Relaxed structures from a DFT study of Si on Ta's site at the 1/2⟨111⟩ edge dislocation in Ta (Im-3m)

They can include metastable forms and reference structures, such as a clean host or a free molecule. Learned potentials proposed many of the starting structures, and made any amorphous part.

The defect in the dipole's cell (SiTa413), relaxed in PBEsol with the first 234 atoms held:
414
Lattice="32.7401 0 0 0.522 27.8847 -2.6796 0 0 8.0389" pbc="T T T"
Ta 11.855 17.828 -1.352
Ta 14.636 17.769 -1.359
Ta 6.124 22.392 -1.351
Ta 14.77 22.425 -1.352
Ta 9.01 22.459 -1.354
Ta 11.891 22.471 -1.352
Ta 3.021 26.77 -1.357
Ta 6.016 26.922 -1.368
Ta 8.977 27.024 -1.365
Ta 6.289 17.736 -1.341
Ta 9.064 17.816 -1.35
Ta 17.841 26.846 -1.341
Ta 11.919 27.045 -1.347
Ta 14.866 26.98 -1.337
Ta 6.184 5.792 -0.051
Ta 9.29 5.956 -0.074
Ta 5.526 10.532 -0.064
Ta 8.22 10.731 -0.057
Ta 0.45 1.016 0.001
Ta 18.372 1.148 -0.014
Ta 3.452 1.175 -0.011
Ta 6.456 1.334 -0.024
Ta 15.372 1.312 -0.002
Ta 9.433 1.44 -0.022
Ta 12.394 1.43 0
Ta 24.4 5.441 -0.013
Ta 27.278 5.415 -0.011
Ta 30.16 5.448 -0.01
Ta 0.31 5.53 -0.017
Ta 21.514 5.519 -0.007
Ta 3.221 5.647 -0.031
Ta 18.609 5.633 0.006
Ta 15.654 5.775 0.022
Ta 2.827 10.346 -0.049
Ta 18.999 10.337 0.022
Ta 16.301 10.52 0.037
Ta 13.612 10.721 0.035
Ta 10.917 10.816 -0.008
Ta 5.425 15.317 -0.012
Ta 8.166 15.443 -0.017
Ta 13.68 15.44 -0.005
Ta 10.923 15.487 -0.01
Ta 5.278 20.05 0.007
Ta 8.097 20.133 -0.005
Ta 13.757 20.134 -0.019
Ta 10.927 20.164 -0.012
Ta 5.075 24.625 -0.025
Ta 8.014 24.724 -0.022
Ta 13.852 24.733 -0.004
Ta 10.933 24.766 -0.014
Ta 12.561 5.95 0.053
Ta 7.46 8.271 1.176
Ta 10.058 8.4 1.231
Ta 26.304 3.124 1.326
Ta 29.222 3.143 1.336
Ta 23.382 3.18 1.318
Ta 32.152 3.226 1.341
Ta 20.44 3.291 1.316
Ta 2.375 3.358 1.334
Ta 17.459 3.445 1.331
Ta 5.379 3.523 1.317
Ta 14.437 3.62 1.349
Ta 8.407 3.675 1.308
Ta 11.422 3.705 1.332
Ta 26.337 7.727 1.329
Ta 29.168 7.74 1.324
Ta 23.509 7.775 1.338
Ta 31.992 7.807 1.313
Ta 2.052 7.918 1.29
Ta 4.8 8.064 1.252
Ta 4.556 12.866 1.307
Ta 7.261 13.045 1.297
Ta 10 13.134 1.318
Ta 7.211 17.77 1.335
Ta 9.994 17.827 1.328
Ta 12.784 17.816 1.326
Ta 7.087 22.419 1.327
Ta 9.971 22.469 1.326
Ta 12.85 22.462 1.329
Ta 4.022 26.824 1.318
Ta 15.854 26.941 1.343
Ta 7.006 26.964 1.311
Ta 9.959 27.041 1.319
Ta 12.899 27.032 1.338
Ta 20.7 7.869 1.353
Ta 17.931 8 1.388
Ta 15.235 8.176 1.435
Ta 15.479 12.982 1.357
Ta 12.756 13.113 1.352
Ta 12.629 8.385 1.503
Ta 4.202 5.692 2.644
Ta 7.202 5.856 2.614
Ta 10.363 5.958 2.646
Ta 1.011 10.242 2.645
Ta 3.728 10.404 2.624
Ta 6.424 10.602 2.617
Ta 9.121 10.777 2.63
Ta 1.449 1.067 2.677
Ta 19.371 1.094 2.661
Ta 4.454 1.229 2.664
Ta 16.371 1.258 2.674
Ta 7.45 1.376 2.654
Ta 13.385 1.398 2.68
Ta 10.42 1.453 2.664
Ta 25.359 5.426 2.667
Ta 28.238 5.42 2.67
Ta 22.477 5.488 2.669
Ta 31.122 5.47 2.668
Ta 1.277 5.566 2.659
Ta 19.581 5.592 2.681
Ta 16.645 5.724 2.694
Ta 13.601 5.907 2.734
Ta 17.199 10.456 2.713
Ta 14.51 10.66 2.716
Ta 11.815 10.803 2.696
Ta 6.336 15.366 2.664
Ta 14.595 15.405 2.675
Ta 9.084 15.467 2.664
Ta 11.843 15.481 2.672
Ta 6.216 20.083 2.682
Ta 9.04 20.15 2.671
Ta 14.699 20.112 2.657
Ta 11.871 20.161 2.666
Ta 6.058 24.664 2.655
Ta 8.988 24.746 2.66
Ta 14.828 24.707 2.678
Ta 11.906 24.763 2.67
Ta 8.321 8.349 3.827
Ta 5.696 8.124 3.917
Ta 27.276 3.122 4.009
Ta 21.424 3.248 3.995
Ta 24.357 3.154 4
Ta 30.196 3.165 4.017
Ta 0.395 3.265 4.02
Ta 3.371 3.411 4.008
Ta 18.457 3.39 4.005
Ta 6.389 3.582 3.99
Ta 15.448 3.561 4.022
Ta 9.412 3.696 3.997
Ta 12.428 3.689 4.02
Ta 27.281 7.724 4.008
Ta 0.189 7.84 3.988
Ta 21.633 7.833 4.026
Ta 24.45 7.754 4.015
Ta 30.111 7.757 4.001
Ta 2.975 7.963 3.957
Ta 10.906 8.393 4.021
Ta 5.456 12.93 3.983
Ta 16.379 12.921 4.033
Ta 8.17 13.087 3.979
Ta 10.92 13.139 4.009
Ta 13.668 13.081 4.038
Ta 5.37 17.695 4.024
Ta 8.136 17.797 4.011
Ta 10.925 17.831 4.008
Ta 13.711 17.797 4.004
Ta 5.159 22.36 4.012
Ta 8.049 22.442 4.005
Ta 13.809 22.446 4.009
Ta 10.931 22.473 4.006
Ta 5.021 26.875 3.994
Ta 16.845 26.896 4.022
Ta 7.993 26.998 3.992
Ta 10.939 27.048 4.005
Ta 13.882 27.01 4.021
Ta 18.849 7.953 4.055
Ta 16.126 8.109 4.093
Ta 13.497 8.335 4.184
Ta 17.372 1.202 5.349
Ta 5.456 1.284 5.339
Ta 8.444 1.413 5.335
Ta 26.318 5.417 5.347
Ta 29.198 5.43 5.35
Ta 23.439 5.462 5.347
Ta 32.085 5.498 5.346
Ta 2.246 5.605 5.333
Ta 5.189 5.74 5.317
Ta 8.249 5.922 5.276
Ta 1.921 10.292 5.318
Ta 4.627 10.466 5.299
Ta 7.32 10.672 5.3
Ta 10.018 10.806 5.327
Ta 7.25 15.409 5.342
Ta 10.004 15.482 5.346
Ta 12.814 20.15 5.343
Ta 9.983 20.16 5.349
Ta 4.088 24.581 5.337
Ta 7.038 24.697 5.336
Ta 9.961 24.76 5.342
Ta 32.195 0.968 5.363
Ta 2.45 1.121 5.352
Ta 11.407 1.449 5.353
Ta 14.378 1.357 5.36
Ta 20.549 5.554 5.356
Ta 17.63 5.677 5.368
Ta 14.644 5.837 5.394
Ta 11.507 5.959 5.377
Ta 18.097 10.394 5.388
Ta 15.404 10.589 5.397
Ta 12.712 10.77 5.39
Ta 4.518 15.263 5.351
Ta 15.508 15.362 5.352
Ta 12.762 15.465 5.354
Ta 7.156 20.11 5.358
Ta 15.805 24.675 5.359
Ta 12.879 24.753 5.352
Ta 9.189 8.391 6.52
Ta 3.892 8.011 6.624
Ta 6.586 8.191 6.572
Ta 25.331 3.135 6.682
Ta 28.249 3.129 6.692
Ta 22.405 3.211 6.675
Ta 31.172 3.193 6.699
Ta 1.382 3.31 6.697
Ta 19.451 3.338 6.679
Ta 4.373 3.466 6.682
Ta 16.456 3.501 6.696
Ta 7.401 3.637 6.664
Ta 10.419 3.708 6.684
Ta 13.432 3.663 6.708
Ta 25.393 7.737 6.691
Ta 28.225 7.728 6.686
Ta 22.569 7.802 6.701
Ta 31.052 7.78 6.677
Ta 1.123 7.877 6.66
Ta 19.771 7.909 6.722
Ta 3.656 12.804 6.67
Ta 6.357 12.991 6.659
Ta 14.575 13.037 6.719
Ta 9.083 13.117 6.666
Ta 11.839 13.132 6.7
Ta 17.023 8.051 6.76
Ta 14.357 8.252 6.83
Ta 11.758 8.401 6.805
Ta 25.491 17.132 -1.379
Ta 22.802 17.319 -1.39
Ta 20.111 17.49 -1.382
Ta 17.391 17.649 -1.37
Ta 26.722 21.824 -1.41
Ta 23.551 22.043 -1.378
Ta 20.57 22.206 -1.36
Ta 17.659 22.334 -1.354
Ta 26.799 26.415 -1.357
Ta 23.847 26.507 -1.368
Ta 20.847 26.678 -1.354
Ta 28.191 17.104 -1.341
Ta 30.868 17.247 -1.313
Ta 0.825 17.428 -1.313
Ta 3.542 17.598 -1.327
Ta 29.992 21.977 -1.309
Ta 33.033 22.152 -1.332
Ta 3.228 22.283 -1.343
Ta 29.756 26.468 -1.338
Ta 32.752 26.607 -1.347
Ta 24.729 19.577 -0.211
Ta 22.09 19.778 -0.086
Ta 27.267 0.83 -0.009
Ta 24.331 0.866 -0.025
Ta 30.212 0.89 0.003
Ta 21.371 0.983 -0.028
Ta 24.497 10.094 -0.006
Ta 27.284 10.058 -0.011
Ta 30.071 10.097 -0.016
Ta 21.732 10.192 0.005
Ta 32.835 10.199 -0.029
Ta 24.539 14.796 -0.02
Ta 27.286 14.76 -0.009
Ta 30.032 14.82 0.018
Ta 21.831 14.97 -0.03
Ta 32.741 14.972 0.01
Ta 2.705 15.149 -0.002
Ta 19.132 15.146 -0.019
Ta 16.419 15.313 -0.01
Ta 27.297 19.46 -0.033
Ta 2.488 19.924 0.025
Ta 19.357 19.933 -0.042
Ta 16.574 20.052 -0.028
Ta 25.795 24.157 -0.027
Ta 28.792 24.175 -0.007
Ta 22.779 24.315 -0.014
Ta 31.829 24.313 -0.007
Ta 2.107 24.482 -0.018
Ta 19.76 24.494 -0.003
Ta 16.787 24.639 0.003
Ta 29.867 19.566 0.127
Ta 32.5 19.771 0.057
Ta 26.365 12.413 1.327
Ta 29.124 12.426 1.333
Ta 23.613 12.483 1.326
Ta 31.868 12.535 1.331
Ta 20.886 12.63 1.334
Ta 1.85 12.69 1.318
Ta 18.181 12.798 1.346
Ta 26.385 17.08 1.31
Ta 23.71 17.242 1.293
Ta 21.013 17.431 1.294
Ta 4.451 17.649 1.349
Ta 18.304 17.6 1.306
Ta 15.559 17.735 1.317
Ta 27.873 21.906 1.329
Ta 24.629 21.962 1.297
Ta 1.28 22.198 1.34
Ta 21.569 22.158 1.317
Ta 4.195 22.323 1.333
Ta 18.626 22.295 1.325
Ta 15.732 22.399 1.327
Ta 27.783 26.419 1.332
Ta 24.832 26.466 1.314
Ta 30.76 26.517 1.339
Ta 21.848 26.624 1.319
Ta 1.02 26.664 1.328
Ta 18.843 26.791 1.336
Ta 29.059 17.15 1.369
Ta 31.761 17.309 1.374
Ta 1.726 17.49 1.364
Ta 31.034 22.044 1.357
Ta 25.542 19.465 2.541
Ta 22.362 0.939 2.649
Ta 22.727 14.908 2.645
Ta 22.966 19.714 2.581
Ta 20.271 19.884 2.625
Ta 17.506 20.016 2.647
Ta 25.31 0.846 2.658
Ta 28.246 0.842 2.677
Ta 31.201 0.926 2.682
Ta 25.424 10.073 2.672
Ta 28.214 10.064 2.668
Ta 30.996 10.125 2.661
Ta 22.65 10.153 2.681
Ta 19.906 10.285 2.695
Ta 28.21 14.748 2.67
Ta 25.455 14.787 2.66
Ta 30.934 14.864 2.698
Ta 0.9 15.032 2.685
Ta 20.03 15.088 2.657
Ta 3.608 15.208 2.675
Ta 17.324 15.259 2.667
Ta 0.655 19.83 2.721
Ta 3.411 19.969 2.698
Ta 26.792 24.138 2.671
Ta 23.788 24.247 2.655
Ta 29.816 24.221 2.67
Ta 20.762 24.436 2.674
Ta 32.845 24.375 2.668
Ta 3.101 24.535 2.658
Ta 17.773 24.596 2.683
Ta 28.083 19.52 2.834
Ta 30.698 19.646 2.795
Ta 27.284 12.405 4.01
Ta 24.528 12.453 4.006
Ta 30.04 12.459 4.015
Ta 21.791 12.578 4.011
Ta 32.778 12.582 4.008
Ta 2.752 12.748 3.993
Ta 19.08 12.74 4.023
Ta 27.281 17.093 4.013
Ta 24.59 17.185 3.992
Ta 21.913 17.373 3.976
Ta 32.663 17.373 4.049
Ta 2.631 17.548 4.04
Ta 19.209 17.544 3.98
Ta 16.475 17.694 3.994
Ta 25.729 21.832 3.978
Ta 29.043 21.967 4.024
Ta 22.557 22.102 3.99
Ta 32.061 22.102 4.028
Ta 2.256 22.242 4.018
Ta 19.597 22.252 3.999
Ta 16.694 22.368 4.005
Ta 25.821 26.43 3.998
Ta 28.768 26.436 4.022
Ta 22.854 26.558 3.995
Ta 31.755 26.56 4.018
Ta 2.023 26.719 4.005
Ta 19.846 26.733 4.012
Ta 29.966 17.205 4.054
Ta 23.879 19.667 5.214
Ta 26.29 0.833 5.345
Ta 23.349 0.898 5.331
Ta 20.374 1.037 5.337
Ta 26.353 10.063 5.349
Ta 29.142 10.077 5.346
Ta 31.917 10.161 5.336
Ta 26.372 14.757 5.342
Ta 23.64 14.868 5.328
Ta 20.934 15.031 5.333
Ta 18.229 15.204 5.343
Si 26.387 19.332 5.267
Ta 21.175 19.835 5.295
Ta 18.439 19.976 5.321
Ta 15.639 20.084 5.335
Ta 24.804 24.168 5.315
Ta 1.108 24.431 5.346
Ta 21.766 24.374 5.348
Ta 29.228 0.861 5.362
Ta 23.572 10.12 5.357
Ta 20.817 10.239 5.369
Ta 29.116 14.795 5.365
Ta 31.836 14.917 5.373
Ta 1.802 15.094 5.36
Ta 31.585 19.716 5.433
Ta 1.553 19.88 5.392
Ta 4.339 20.01 5.371
Ta 27.797 24.13 5.368
Ta 30.82 24.257 5.357
Ta 18.76 24.547 5.36
Ta 28.908 19.567 5.5
Ta 25.447 12.425 6.684
Ta 28.205 12.414 6.69
Ta 22.702 12.531 6.686
Ta 30.956 12.492 6.692
Ta 0.947 12.634 6.681
Ta 19.983 12.683 6.697
Ta 17.281 12.859 6.709

The defect in the dipole's cell (SiTa413), relaxed in PBEsol with the first 233 atoms held:
414
Lattice="32.7401 0 0 0.522 27.8847 -2.6796 0 0 8.0389" pbc="T T T"
Ta 11.855 17.828 -1.352
Ta 14.636 17.769 -1.359
Ta 6.124 22.392 -1.351
Ta 14.77 22.425 -1.352
Ta 9.01 22.459 -1.354
Ta 11.891 22.471 -1.352
Ta 6.016 26.922 -1.368
Ta 8.977 27.024 -1.365
Ta 6.289 17.736 -1.341
Ta 9.064 17.816 -1.35
Ta 17.841 26.846 -1.341
Ta 11.919 27.045 -1.347
Ta 14.866 26.98 -1.337
Ta 6.184 5.792 -0.051
Ta 9.29 5.956 -0.074
Ta 5.526 10.532 -0.064
Ta 8.22 10.731 -0.057
Ta 0.45 1.016 0.001
Ta 18.372 1.148 -0.014
Ta 3.452 1.175 -0.011
Ta 6.456 1.334 -0.024
Ta 15.372 1.312 -0.002
Ta 9.433 1.44 -0.022
Ta 12.394 1.43 0
Ta 24.4 5.441 -0.013
Ta 27.278 5.415 -0.011
Ta 30.16 5.448 -0.01
Ta 0.31 5.53 -0.017
Ta 21.514 5.519 -0.007
Ta 3.221 5.647 -0.031
Ta 18.609 5.633 0.006
Ta 15.654 5.775 0.022
Ta 2.827 10.346 -0.049
Ta 18.999 10.337 0.022
Ta 16.301 10.52 0.037
Ta 13.612 10.721 0.035
Ta 10.917 10.816 -0.008
Ta 5.425 15.317 -0.012
Ta 16.416 15.313 -0.011
Ta 8.166 15.443 -0.017
Ta 13.68 15.44 -0.005
Ta 10.923 15.487 -0.01
Ta 8.097 20.133 -0.005
Ta 13.757 20.134 -0.019
Ta 10.927 20.164 -0.012
Ta 5.075 24.625 -0.025
Ta 16.786 24.638 0.001
Ta 8.014 24.724 -0.022
Ta 13.852 24.733 -0.004
Ta 10.933 24.766 -0.014
Ta 12.561 5.95 0.053
Ta 7.46 8.271 1.176
Ta 10.058 8.4 1.231
Ta 26.304 3.124 1.326
Ta 29.222 3.143 1.336
Ta 23.382 3.18 1.318
Ta 32.152 3.226 1.341
Ta 20.44 3.291 1.316
Ta 2.375 3.358 1.334
Ta 17.459 3.445 1.331
Ta 5.379 3.523 1.317
Ta 14.437 3.62 1.349
Ta 8.407 3.675 1.308
Ta 11.422 3.705 1.332
Ta 26.337 7.727 1.329
Ta 29.168 7.74 1.324
Ta 23.509 7.775 1.338
Ta 31.992 7.807 1.313
Ta 2.052 7.918 1.29
Ta 4.8 8.064 1.252
Ta 4.556 12.866 1.307
Ta 7.261 13.045 1.297
Ta 10 13.134 1.318
Ta 15.557 17.735 1.316
Ta 7.211 17.77 1.335
Ta 9.994 17.827 1.328
Ta 12.784 17.816 1.326
Ta 7.087 22.419 1.327
Ta 15.732 22.398 1.326
Ta 9.971 22.469 1.326
Ta 12.85 22.462 1.329
Ta 4.022 26.824 1.318
Ta 15.854 26.941 1.343
Ta 7.006 26.964 1.311
Ta 9.959 27.041 1.319
Ta 12.899 27.032 1.338
Ta 20.7 7.869 1.353
Ta 17.931 8 1.388
Ta 15.235 8.176 1.435
Ta 15.479 12.982 1.357
Ta 12.756 13.113 1.352
Ta 12.629 8.385 1.503
Ta 4.202 5.692 2.644
Ta 7.202 5.856 2.614
Ta 10.363 5.958 2.646
Ta 3.728 10.404 2.624
Ta 6.424 10.602 2.617
Ta 9.121 10.777 2.63
Ta 1.449 1.067 2.677
Ta 19.371 1.094 2.661
Ta 4.454 1.229 2.664
Ta 16.371 1.258 2.674
Ta 7.45 1.376 2.654
Ta 13.385 1.398 2.68
Ta 10.42 1.453 2.664
Ta 25.359 5.426 2.667
Ta 28.238 5.42 2.67
Ta 22.477 5.488 2.669
Ta 31.122 5.47 2.668
Ta 1.277 5.566 2.659
Ta 19.581 5.592 2.681
Ta 16.645 5.724 2.694
Ta 13.601 5.907 2.734
Ta 19.905 10.285 2.695
Ta 17.199 10.456 2.713
Ta 14.51 10.66 2.716
Ta 11.815 10.803 2.696
Ta 6.336 15.366 2.664
Ta 14.595 15.405 2.675
Ta 9.084 15.467 2.664
Ta 11.843 15.481 2.672
Ta 6.216 20.083 2.682
Ta 9.04 20.15 2.671
Ta 14.699 20.112 2.657
Ta 11.871 20.161 2.666
Ta 6.058 24.664 2.655
Ta 8.988 24.746 2.66
Ta 14.828 24.707 2.678
Ta 11.906 24.763 2.67
Ta 8.321 8.349 3.827
Ta 5.696 8.124 3.917
Ta 27.276 3.122 4.009
Ta 21.424 3.248 3.995
Ta 24.357 3.154 4
Ta 30.196 3.165 4.017
Ta 0.395 3.265 4.02
Ta 3.371 3.411 4.008
Ta 18.457 3.39 4.005
Ta 6.389 3.582 3.99
Ta 15.448 3.561 4.022
Ta 9.412 3.696 3.997
Ta 12.428 3.689 4.02
Ta 27.281 7.724 4.008
Ta 0.189 7.84 3.988
Ta 21.633 7.833 4.026
Ta 24.45 7.754 4.015
Ta 30.111 7.757 4.001
Ta 2.975 7.963 3.957
Ta 10.906 8.393 4.021
Ta 5.456 12.93 3.983
Ta 16.379 12.921 4.033
Ta 8.17 13.087 3.979
Ta 10.92 13.139 4.009
Ta 13.668 13.081 4.038
Ta 8.136 17.797 4.011
Ta 10.925 17.831 4.008
Ta 13.711 17.797 4.004
Ta 8.049 22.442 4.005
Ta 13.809 22.446 4.009
Ta 10.931 22.473 4.006
Ta 5.021 26.875 3.994
Ta 16.845 26.896 4.022
Ta 7.993 26.998 3.992
Ta 10.939 27.048 4.005
Ta 13.882 27.01 4.021
Ta 18.849 7.953 4.055
Ta 16.126 8.109 4.093
Ta 13.497 8.335 4.184
Ta 20.37 1.039 5.337
Ta 17.372 1.202 5.349
Ta 5.456 1.284 5.339
Ta 8.444 1.413 5.335
Ta 26.318 5.417 5.347
Ta 29.198 5.43 5.35
Ta 23.439 5.462 5.347
Ta 32.085 5.498 5.346
Ta 2.246 5.605 5.333
Ta 5.189 5.74 5.317
Ta 8.249 5.922 5.276
Ta 1.921 10.292 5.318
Ta 4.627 10.466 5.299
Ta 7.32 10.672 5.3
Ta 10.018 10.806 5.327
Ta 7.25 15.409 5.342
Ta 10.004 15.482 5.346
Ta 12.814 20.15 5.343
Ta 15.638 20.085 5.333
Ta 9.983 20.16 5.349
Ta 7.038 24.697 5.336
Ta 9.961 24.76 5.342
Ta 2.45 1.121 5.352
Ta 11.407 1.449 5.353
Ta 14.378 1.357 5.36
Ta 20.549 5.554 5.356
Ta 17.63 5.677 5.368
Ta 14.644 5.837 5.394
Ta 11.507 5.959 5.377
Ta 18.097 10.394 5.388
Ta 15.404 10.589 5.397
Ta 12.712 10.77 5.39
Ta 15.508 15.362 5.352
Ta 12.762 15.465 5.354
Ta 7.156 20.11 5.358
Ta 15.805 24.675 5.359
Ta 12.879 24.753 5.352
Ta 9.189 8.391 6.52
Ta 3.892 8.011 6.624
Ta 6.586 8.191 6.572
Ta 25.331 3.135 6.682
Ta 28.249 3.129 6.692
Ta 22.405 3.211 6.675
Ta 31.172 3.193 6.699
Ta 1.382 3.31 6.697
Ta 19.451 3.338 6.679
Ta 4.373 3.466 6.682
Ta 16.456 3.501 6.696
Ta 7.401 3.637 6.664
Ta 10.419 3.708 6.684
Ta 13.432 3.663 6.708
Ta 25.393 7.737 6.691
Ta 28.225 7.728 6.686
Ta 22.569 7.802 6.701
Ta 31.052 7.78 6.677
Ta 1.123 7.877 6.66
Ta 19.771 7.909 6.722
Ta 17.279 12.858 6.708
Ta 6.357 12.991 6.659
Ta 14.575 13.037 6.719
Ta 9.083 13.117 6.666
Ta 11.839 13.132 6.7
Ta 17.023 8.051 6.76
Ta 14.357 8.252 6.83
Ta 11.758 8.401 6.805
Ta 25.489 17.14 -1.365
Ta 22.815 17.314 -1.385
Ta 20.117 17.49 -1.382
Ta 17.392 17.648 -1.37
Ta 23.556 22.05 -1.372
Ta 20.572 22.208 -1.362
Ta 17.657 22.332 -1.356
Ta 26.808 26.413 -1.355
Ta 23.848 26.515 -1.365
Ta 20.845 26.68 -1.35
Ta 3.023 26.772 -1.359
Ta 28.185 17.098 -1.336
Ta 30.874 17.259 -1.311
Ta 0.827 17.432 -1.316
Ta 3.541 17.6 -1.327
Ta 26.784 21.814 -1.34
Ta 30.042 21.995 -1.33
Ta 33.045 22.15 -1.339
Ta 3.227 22.285 -1.347
Ta 29.755 26.459 -1.336
Ta 32.751 26.607 -1.345
Ta 24.78 19.616 -0.157
Ta 22.092 19.782 -0.074
Ta 27.271 0.83 -0.009
Ta 24.334 0.869 -0.026
Ta 30.212 0.887 0.006
Ta 21.37 0.989 -0.025
Ta 24.496 10.094 -0.007
Ta 27.282 10.059 -0.012
Ta 30.07 10.097 -0.018
Ta 21.732 10.196 0.004
Ta 32.835 10.201 -0.029
Ta 27.287 14.748 -0.013
Ta 24.547 14.827 -0.031
Ta 30.027 14.826 0.007
Ta 21.836 14.975 -0.031
Ta 32.739 14.974 0.006
Ta 19.132 15.149 -0.02
Ta 2.704 15.151 -0.004
Si 27.292 19.311 -0.015
Ta 2.48 19.927 0.022
Ta 19.369 19.932 -0.044
Ta 5.275 20.048 0.005
Ta 16.577 20.05 -0.028
Ta 25.795 24.141 -0.039
Ta 28.79 24.135 0.016
Ta 22.764 24.321 -0.013
Ta 31.824 24.307 -0.008
Ta 2.104 24.484 -0.02
Ta 19.749 24.498 -0.002
Ta 29.806 19.612 0.136
Ta 32.495 19.775 0.052
Ta 26.364 12.41 1.324
Ta 29.123 12.428 1.329
Ta 23.613 12.492 1.323
Ta 31.869 12.534 1.328
Ta 20.886 12.63 1.333
Ta 1.851 12.69 1.316
Ta 18.182 12.8 1.346
Ta 26.393 17.099 1.309
Ta 29.09 17.137 1.339
Ta 23.706 17.263 1.288
Ta 21.016 17.434 1.295
Ta 4.454 17.648 1.346
Ta 18.305 17.601 1.304
Ta 27.784 21.814 1.315
Ta 24.539 22.002 1.308
Ta 1.276 22.199 1.341
Ta 21.542 22.16 1.318
Ta 4.195 22.323 1.331
Ta 18.624 22.294 1.324
Ta 27.786 26.411 1.33
Ta 24.838 26.47 1.312
Ta 30.747 26.501 1.343
Ta 21.844 26.626 1.323
Ta 1.012 26.66 1.329
Ta 18.838 26.793 1.336
Ta 31.766 17.311 1.362
Ta 1.728 17.488 1.361
Ta 31.024 22.04 1.352
Ta 25.615 19.536 2.473
Ta 1.01 10.244 2.644
Ta 22.735 14.917 2.645
Ta 22.994 19.721 2.58
Ta 20.278 19.886 2.63
Ta 17.508 20.014 2.648
Ta 25.314 0.844 2.659
Ta 28.248 0.837 2.676
Ta 22.362 0.941 2.652
Ta 31.199 0.923 2.684
Ta 25.423 10.075 2.67
Ta 28.213 10.062 2.666
Ta 30.995 10.124 2.659
Ta 22.649 10.154 2.68
Ta 25.449 14.764 2.662
Ta 28.203 14.765 2.671
Ta 30.941 14.86 2.693
Ta 0.903 15.031 2.682
Ta 20.034 15.09 2.656
Ta 3.609 15.207 2.672
Ta 17.325 15.261 2.666
Ta 28.161 19.448 2.734
Ta 0.662 19.828 2.721
Ta 3.414 19.97 2.695
Ta 26.794 24.136 2.659
Ta 29.794 24.198 2.678
Ta 23.774 24.268 2.667
Ta 20.749 24.443 2.675
Ta 32.831 24.368 2.666
Ta 3.099 24.534 2.656
Ta 17.769 24.596 2.683
Ta 30.734 19.641 2.776
Ta 27.283 12.407 4.006
Ta 24.526 12.45 4.004
Ta 30.041 12.45 4.01
Ta 21.792 12.581 4.008
Ta 32.779 12.583 4.005
Ta 2.752 12.747 3.992
Ta 19.081 12.741 4.022
Ta 27.289 17.063 4.006
Ta 24.614 17.193 3.972
Ta 29.965 17.19 4.044
Ta 21.917 17.374 3.97
Ta 32.665 17.37 4.047
Ta 2.631 17.546 4.036
Ta 19.214 17.548 3.981
Ta 5.367 17.694 4.022
Ta 16.478 17.694 3.993
Ta 25.654 21.923 3.986
Ta 28.924 21.918 4.029
Ta 22.551 22.11 3.996
Ta 32.034 22.1 4.023
Ta 2.256 22.243 4.013
Ta 19.594 22.252 4.003
Ta 5.161 22.359 4.009
Ta 16.693 22.366 4.005
Ta 25.822 26.437 3.997
Ta 28.771 26.43 4.017
Ta 22.843 26.575 3.997
Ta 31.752 26.558 4.018
Ta 2.019 26.717 4.004
Ta 19.839 26.738 4.013
Ta 23.856 19.649 5.244
Ta 26.292 0.833 5.343
Ta 23.35 0.902 5.33
Ta 26.352 10.061 5.349
Ta 29.142 10.076 5.344
Ta 31.917 10.159 5.335
Ta 26.37 14.765 5.342
Ta 23.633 14.862 5.322
Ta 20.932 15.032 5.332
Ta 18.229 15.204 5.343
Ta 4.514 15.264 5.35
Ta 26.428 19.448 5.272
Ta 21.186 19.833 5.296
Ta 18.437 19.974 5.322
Ta 24.789 24.206 5.338
Ta 1.102 24.427 5.343
Ta 4.09 24.582 5.334
Ta 29.228 0.858 5.361
Ta 32.191 0.967 5.361
Ta 23.571 10.121 5.356
Ta 20.816 10.238 5.369
Ta 29.124 14.763 5.351
Ta 31.84 14.915 5.37
Ta 1.802 15.09 5.358
Ta 31.592 19.714 5.44
Ta 1.57 19.881 5.387
Ta 4.343 20.011 5.369
Ta 27.789 24.134 5.356
Ta 30.812 24.257 5.35
Ta 21.757 24.383 5.352
Ta 18.757 24.549 5.361
Ta 28.972 19.532 5.541
Ta 25.444 12.428 6.684
Ta 28.202 12.409 6.689
Ta 22.7 12.533 6.686
Ta 30.955 12.493 6.69
Ta 0.945 12.633 6.681
Ta 19.982 12.685 6.698
Ta 3.653 12.807 6.669
